Monoclinic Pt5S5O3 from first principles

This crystal was derived from Ni5O8 (C2/m; itself a constructed crystal) by replacing 62.5% of the O by S in an ordered pattern, then replacing Ni by Pt.

How was it computed?
r2SCAN: meta-GGA DFT (our DFT code), gave the structure
HSE06: hybrid DFT (VASP), at the r2SCAN geometry
PBEsol: plane-wave DFT (our DFT code), relaxed for itself
HSEsol: hybrid DFT (our DFT code), relaxed for itself

Computing times, on virtual CPUs of a shared AMD EPYC server
Method | k-points | One run
r2SCAN (our DFT code) | 6×6×6 | 3.8 min on 1 CPU
r2SCAN (VASP) | 6×6×6 | not given
PBEsol (our DFT code) | 6×6×6 | 2.3 min on 1 CPU
MS1 (VASP) | 6×6×6 | not given
r2SCAN (our DFT code, second run) | 6×6×6 | 2.6 min on 1 CPU
HSE06 (VASP) | 3×3×3 | not given
HSEsol (our DFT code) | 6×6×6 | 2.8 min on 8 CPUs
One run is the wall time to compute the 13-atom cell from scratch, at fixed geometry with those k-points, plus any analysis of its bands, orbitals and charges, which differs between methods.

The cell's proportions changed by 35% as it relaxed. Spin-orbit coupling is left out of the properties listed below, though the crystal holds Pt. The formation energy's elemental references include the S8 molecule. HSEsol is HSE06's screened hybrid on PBEsol in place of PBE. The density of states is a broadened average over interpolated bands, and can be 20% or more from the value at the Fermi level itself.

Where are the atoms?
The crystal is monoclinic (Cm). Its primitive cell in extended XYZ format, in Å:
13
Lattice="6.2054 -3.3058 -0.3835 6.2054 3.3058 -0.3835 -1.2116 0 5.6834" pbc="T T T"
O 0.526 0 1.985
O 10.831 0 2.867
O 6.586 0 1.755
S 4.217 0 3.216
S 6.689 -1.765 4.536
S 4.563 1.784 0.393
S 4.563 -1.784 0.393
S 6.689 1.765 4.536
Pt -1.173 0 5.675
Pt 5.622 -1.657 2.451
Pt 5.622 1.657 2.451
Pt 2.168 0 5.17
Pt 9.081 0 -0.248

What does the calculation predict?
Property | r2SCAN | HSE06 | PBEsol | HSEsol
Band gap (eV) | 0.11 | 0.91 | 0.00 | 1.01
Formation energy (eV/atom) | −0.347 | n/a | −0.313 | n/a
Volume per atom (Å³) | 17.70 | n/a | 17.15 | 17.13
Density of states within 0.4 eV of E_F (states/eV per atom) | n/a | n/a | 0.34 | n/a

The machine-learned potential MACE-MPA-0 has no result, as it relaxes the parent to another structure.